Relaxed structures: Fm-3m BaS(100) on Cmce Ba5Sb4(100)

4 cells of BaS(100) on 1 of Ba5Sb4(100), with [01-1] along [010]; the film is strained by +0.8% and +0.3% in the plane and +0.1% along its normal. The learned potential PET-MAD placed the film on the substrate, for up to three pairs of terminations. DFT then relaxed up to 6 Å on each side of the interface, with the rest of the substrate held and the rest of the film rigid, and the same atoms of each slab alone.

The interface (54 Ba, 24 S and 24 Sb atoms), relaxed in r2SCAN+rVV10:
102
Lattice="9.0642 0 0 0 9.1066 0 0 0 57.6" pbc="T T F"
Sb 9.062 -0.001 7.063
Sb 4.533 4.553 7.067
Ba 2.857 1.688 7.956
Ba 7.39 2.866 7.963
Ba 1.677 6.245 7.957
Ba 6.205 7.418 7.962
Sb 5.549 1.024 10.461
Sb 1.018 3.528 10.459
Sb 8.053 5.58 10.46
Sb 3.52 8.085 10.466
Ba 4.533 4.554 10.553
Ba 9.063 9.105 10.553
Ba 2.992 1.511 13.101
Ba 7.524 3.042 13.101
Ba 1.54 6.064 13.101
Ba 6.072 7.596 13.101
Sb 0 0 14.036
Sb 4.532 4.553 14.036
Sb 4.532 0 15.866
Sb 0 4.553 15.866
Ba 7.524 1.511 16.802
Ba 2.992 3.042 16.802
Ba 6.072 6.064 16.802
Ba 1.54 7.596 16.802
Ba 4.532 0 19.404
Sb 1.024 1.03 19.404
Sb 5.556 3.524 19.404
Ba 0 4.553 19.404
Sb 3.509 5.583 19.404
Sb 8.041 8.077 19.404
Ba 7.524 1.511 22.007
Ba 2.992 3.042 22.007
Ba 6.072 6.064 22.007
Ba 1.54 7.596 22.007
Sb 4.532 0 22.942
Sb 0 4.553 22.942
Sb 0 0 24.772
Sb 4.532 4.553 24.772
Ba 2.992 1.511 25.708
Ba 7.524 3.042 25.708
Ba 1.54 6.064 25.708
Ba 6.072 7.596 25.708
Ba 0 0.005 28.171
Ba 4.53 4.558 28.17
Sb 5.542 1.024 28.377
Sb 1.009 3.539 28.383
Sb 8.054 5.577 28.384
Sb 3.523 8.093 28.387
Ba 2.805 1.741 31.022
Ba 7.338 2.827 30.996
Ba 1.719 6.298 31.011
Ba 6.25 7.376 31.013
Sb 9.056 0.01 31.448
Sb 4.528 4.559 31.448
S 2.299 2.252 34.611
S 6.83 2.321 34.623
S 2.231 6.807 34.614
S 6.762 6.873 34.613
Ba 9.062 0.009 34.706
Ba 4.531 4.564 34.706
Ba 4.535 0.012 34.766
Ba 9.063 4.56 34.763
S 4.53 0.011 37.82
Ba 2.267 2.285 37.825
Ba 6.799 2.29 37.827
S 9.063 4.565 37.819
Ba 2.262 6.839 37.824
Ba 6.795 6.842 37.825
S 9.063 0.011 37.907
S 4.529 4.565 37.907
Ba 4.53 0.011 41.038
Ba 9.062 0.011 41.038
S 2.264 2.288 41.038
S 6.796 2.288 41.038
Ba 4.53 4.564 41.038
Ba 9.062 4.564 41.038
S 2.264 6.841 41.038
S 6.796 6.841 41.038
S 4.53 0.011 44.233
S 9.062 0.011 44.233
Ba 2.264 2.288 44.233
Ba 6.796 2.288 44.233
S 4.53 4.564 44.233
S 9.062 4.564 44.233
Ba 2.264 6.841 44.233
Ba 6.796 6.841 44.233
Ba 0.002 0.015 47.435
Ba 4.534 0.015 47.435
S 2.265 2.293 47.443
S 6.797 2.293 47.443
Ba 0.002 4.569 47.435
Ba 4.534 4.569 47.435
S 2.265 6.847 47.443
S 6.797 6.847 47.443
S 0 0.013 50.563
S 4.532 0.013 50.563
Ba 2.268 2.288 50.565
Ba 6.8 2.288 50.565
S 0 4.566 50.563
S 4.532 4.566 50.563
Ba 2.268 6.841 50.565
Ba 6.8 6.841 50.565

The strained slab of Fm-3m BaS(100) alone (24 Ba and 24 S atoms), relaxed in r2SCAN+rVV10:
48
Lattice="9.0642 0 0 0 9.1066 0 0 0 30.24" pbc="T T F"
Ba 4.53 0.011 7.188
Ba 9.062 0.01 7.188
S 2.26 2.287 7.194
S 6.792 2.288 7.193
Ba 0.001 4.562 7.189
Ba 4.536 4.563 7.188
S 2.262 6.843 7.193
S 6.796 6.842 7.193
S 4.528 0.013 10.316
S 9.06 0.015 10.314
Ba 2.262 2.287 10.322
Ba 6.795 2.287 10.322
S 4.528 4.567 10.314
S 9.06 4.568 10.315
Ba 2.264 6.842 10.318
Ba 6.795 6.84 10.321
Ba 4.529 0.011 13.526
Ba 9.062 0.011 13.526
S 2.263 2.288 13.526
S 6.795 2.288 13.526
Ba 4.529 4.564 13.526
Ba 9.062 4.564 13.526
S 2.263 6.841 13.526
S 6.795 6.841 13.526
S 4.529 0.011 16.721
S 9.062 0.011 16.721
Ba 2.263 2.288 16.721
Ba 6.795 2.288 16.721
S 4.529 4.564 16.721
S 9.062 4.564 16.721
Ba 2.263 6.841 16.721
Ba 6.795 6.841 16.721
Ba 0.002 0.015 19.923
Ba 4.534 0.015 19.923
S 2.264 2.293 19.931
S 6.796 2.293 19.931
Ba 0.002 4.569 19.923
Ba 4.534 4.569 19.923
S 2.264 6.847 19.931
S 6.796 6.847 19.931
S -0.001 0.013 23.051
S 4.532 0.013 23.051
Ba 2.267 2.288 23.053
Ba 6.799 2.288 23.053
S -0.001 4.566 23.051
S 4.532 4.566 23.051
Ba 2.267 6.841 23.053
Ba 6.799 6.841 23.053
